Relaxed structures: R-3m RbHoS2(0001) on I4/mmm SnF4(001)

6 cells of RbHoS2(0001) on 5 of SnF4(001), with [11-20] along [100]; the film is strained by +1.1% and −2.8% in the plane and +0.6% along its normal. The learned potential PET-MAD placed the film on the substrate, for up to three pairs of terminations. DFT then relaxed up to 6 Å on each side of the interface, with the rest of the substrate held and the rest of the film rigid, and the same atoms of each slab alone.

The interface (100 F, 18 Ho, 18 Rb, 36 S and 25 Sn atoms), relaxed in r2SCAN+rVV10:
197
Lattice="4.0647 0 0 0 20.3235 0 0 0 57.6" pbc="T T F"
F 4.053 0 7.077
F 4.053 4.065 7.077
F 4.053 8.13 7.077
F 4.053 12.194 7.077
F 4.053 16.259 7.077
F 4.063 2.03 8.939
F 2.028 4.061 8.939
F 4.063 6.095 8.939
F 2.028 8.126 8.939
F 4.063 10.159 8.939
F 2.028 12.191 8.939
F 4.063 14.224 8.939
F 2.028 16.255 8.939
F 4.063 18.288 8.939
F 2.028 20.32 8.939
Sn 4.061 4.061 8.954
Sn 4.061 8.126 8.954
Sn 4.061 12.19 8.954
Sn 4.061 16.255 8.954
Sn 4.061 20.32 8.954
F 4.061 0.003 10.844
F 4.061 4.067 10.844
F 4.061 8.132 10.844
F 4.061 12.197 10.844
F 4.061 16.261 10.844
F 2.03 2.034 10.977
F 2.03 6.099 10.977
F 2.03 10.163 10.977
F 2.03 14.228 10.977
F 2.03 18.293 10.977
F 2.032 0 12.868
F 0 2.032 12.868
Sn 2.032 2.032 12.868
F 2.032 4.065 12.868
F 0 6.097 12.868
Sn 2.032 6.097 12.868
F 2.032 8.129 12.868
F 0 10.162 12.868
Sn 2.032 10.162 12.868
F 2.032 12.194 12.868
F 0 14.226 12.868
Sn 2.032 14.226 12.868
F 2.032 16.259 12.868
F 0 18.291 12.868
Sn 2.032 18.291 12.868
F 0 0 14.771
F 2.032 2.032 14.769
F 0 4.065 14.771
F 2.032 6.097 14.769
F 0 8.129 14.771
F 2.032 10.162 14.769
F 0 12.194 14.771
F 2.032 14.226 14.769
F 0 16.259 14.771
F 2.032 18.291 14.769
Sn 0 0 16.672
F 2.032 0 16.672
F 0 2.032 16.672
Sn 0 4.065 16.672
F 2.032 4.065 16.672
F 0 6.097 16.672
Sn 0 8.129 16.672
F 2.032 8.129 16.672
F 0 10.162 16.672
Sn 0 12.194 16.672
F 2.032 12.194 16.672
F 0 14.226 16.672
Sn 0 16.259 16.672
F 2.032 16.259 16.672
F 0 18.291 16.672
F 0 0 18.572
F 2.032 2.032 18.574
F 0 4.065 18.572
F 2.032 6.097 18.574
F 0 8.129 18.572
F 2.032 10.162 18.574
F 0 12.194 18.572
F 2.032 14.226 18.574
F 0 16.259 18.572
F 2.032 18.291 18.574
F 2.032 0 20.475
F 0 2.032 20.475
Sn 2.032 2.032 20.475
F 2.032 4.065 20.475
F 0 6.097 20.475
Sn 2.032 6.097 20.475
F 2.032 8.129 20.475
F 0 10.162 20.475
Sn 2.032 10.162 20.475
F 2.032 12.194 20.475
F 0 14.226 20.475
Sn 2.032 14.226 20.475
F 2.032 16.259 20.475
F 0 18.291 20.475
Sn 2.032 18.291 20.475
F 0.001 4.1 22.327
F 0.003 16.224 22.331
F 0 0.01 22.36
F 2.033 2.052 22.382
F 2.033 6.081 22.386
F 0.002 8.072 22.375
F 2.033 10.164 22.378
F 0.003 12.271 22.373
F 2.033 14.247 22.387
F 2.032 18.273 22.382
Sn 0.01 4.09 24.223
F 0.006 10.176 24.204
Sn 0.01 16.26 24.227
Sn 0.006 0.013 24.256
F 0.007 2.049 24.349
Sn 0.009 8.148 24.269
Sn 0.009 12.205 24.268
F 0.006 18.3 24.343
F 2.039 0.013 24.356
F 2.042 4.084 24.415
F 2.041 8.126 24.414
F 2.041 12.222 24.418
F 2.042 16.261 24.414
F 0.014 6.122 24.493
F 0.01 14.227 24.501
F 0.008 0.004 26.166
F 0.011 4.003 26.166
F 0.009 8.421 26.18
F 0.009 11.947 26.184
F 0.011 16.363 26.169
Rb 2.046 10.245 27.777
Rb 2.045 17.166 27.948
Rb 2.045 3.338 27.984
S 2.048 5.747 30.227
S 0.015 9.181 30.175
S 2.048 12.537 30.21
S 0.015 15.967 30.215
S 0.015 2.378 30.281
S 2.048 19.339 30.282
Ho 2.048 8.055 31.603
Ho 0.015 11.459 31.637
Ho 2.048 14.822 31.627
Ho 2.047 1.278 31.709
Ho 0.015 4.696 31.677
Ho 0.015 18.236 31.694
S 0.015 0.18 33.22
S 2.048 3.578 33.199
S 0.015 6.985 33.157
S 2.048 10.331 33.151
S 0.015 13.733 33.16
S 2.048 17.093 33.183
Rb 0.015 2.487 35.512
Rb 2.048 5.875 35.512
Rb 0.015 9.262 35.512
Rb 2.048 12.649 35.512
Rb 0.015 16.036 35.512
Rb 2.048 19.424 35.512
S 2.046 1.345 37.862
S 0.014 4.732 37.862
S 2.046 8.119 37.862
S 0.014 11.507 37.862
S 2.046 14.894 37.862
S 0.014 18.281 37.862
Ho 0.015 0.229 39.339
Ho 2.048 3.617 39.339
Ho 0.015 7.004 39.339
Ho 2.048 10.391 39.339
Ho 0.015 13.778 39.339
Ho 2.048 17.166 39.339
S 0.015 2.5 40.818
S 2.047 5.887 40.818
S 0.015 9.274 40.818
S 2.047 12.661 40.818
S 0.015 16.049 40.818
S 2.047 19.436 40.818
Rb 2.048 1.358 43.164
Rb 0.015 4.746 43.164
Rb 2.048 8.133 43.164
Rb 0.015 11.52 43.164
Rb 2.048 14.907 43.164
Rb 0.015 18.295 43.164
S 0.012 0.252 45.486
S 2.045 3.66 45.489
S 0.012 7.026 45.486
S 2.045 10.435 45.489
S 0.012 13.801 45.486
S 2.045 17.209 45.489
Ho 0.011 2.52 46.987
Ho 2.043 5.94 47.004
Ho 0.011 9.295 46.987
Ho 2.043 12.714 47.004
Ho 0.011 16.069 46.987
Ho 2.043 19.489 47.004
S 2.047 1.428 48.48
S 0.013 4.82 48.494
S 2.047 8.202 48.48
S 0.013 11.595 48.494
S 2.047 14.977 48.48
S 0.013 18.369 48.494
Rb 2.046 3.705 50.559
Rb 2.046 10.48 50.559
Rb 2.046 17.255 50.559

The strained slab of R-3m RbHoS2(0001) alone (18 Ho, 18 Rb and 36 S atoms), relaxed in r2SCAN+rVV10:
72
Lattice="4.0647 0 0 0 20.3235 0 0 0 35.84" pbc="T T F"
Rb 2.052 3.519 6.776
Rb 2.052 10.294 6.775
Rb 2.051 17.069 6.775
S 0.019 2.414 8.79
S 2.051 5.814 8.795
S 0.019 9.188 8.789
S 2.052 12.588 8.794
S 0.019 15.963 8.789
S 2.051 19.363 8.794
Ho 2.052 1.291 10.269
Ho 0.019 4.719 10.274
Ho 2.051 8.066 10.269
Ho 0.019 11.493 10.274
Ho 2.052 14.84 10.269
Ho 0.019 18.267 10.274
S 2.052 3.582 11.748
S 2.052 10.357 11.748
S 2.051 17.131 11.748
S 0.019 0.212 11.753
S 0.019 6.987 11.753
S 0.019 13.761 11.753
Rb 0.02 2.504 14.096
Rb 2.052 5.892 14.096
Rb 0.02 9.279 14.096
Rb 2.052 12.666 14.096
Rb 0.02 16.053 14.096
Rb 2.052 19.441 14.096
S 2.051 1.362 16.445
S 0.019 4.749 16.445
S 2.051 8.136 16.445
S 0.019 11.523 16.445
S 2.051 14.911 16.445
S 0.019 18.298 16.445
Ho 0.02 0.246 17.923
Ho 2.052 3.634 17.923
Ho 0.02 7.021 17.923
Ho 2.052 10.408 17.923
Ho 0.02 13.795 17.923
Ho 2.052 17.183 17.923
S 0.02 2.517 19.401
S 2.052 5.904 19.401
S 0.02 9.291 19.401
S 2.052 12.678 19.401
S 0.02 16.066 19.401
S 2.052 19.453 19.401
Rb 2.052 1.375 21.748
Rb 0.02 4.763 21.748
Rb 2.052 8.15 21.748
Rb 0.02 11.537 21.748
Rb 2.052 14.924 21.748
Rb 0.02 18.311 21.748
S 0.017 0.269 24.07
S 2.05 3.677 24.073
S 0.017 7.043 24.07
S 2.05 10.452 24.073
S 0.017 13.818 24.07
S 2.05 17.226 24.073
Ho 0.016 2.537 25.571
Ho 2.048 5.957 25.587
Ho 0.016 9.312 25.571
Ho 2.048 12.731 25.587
Ho 0.016 16.086 25.571
Ho 2.048 19.506 25.587
S 2.052 1.445 27.064
S 0.017 4.837 27.077
S 2.052 8.219 27.064
S 0.017 11.612 27.077
S 2.052 14.994 27.064
S 0.017 18.386 27.077
Rb 2.051 3.722 29.143
Rb 2.051 10.497 29.143
Rb 2.051 17.271 29.143
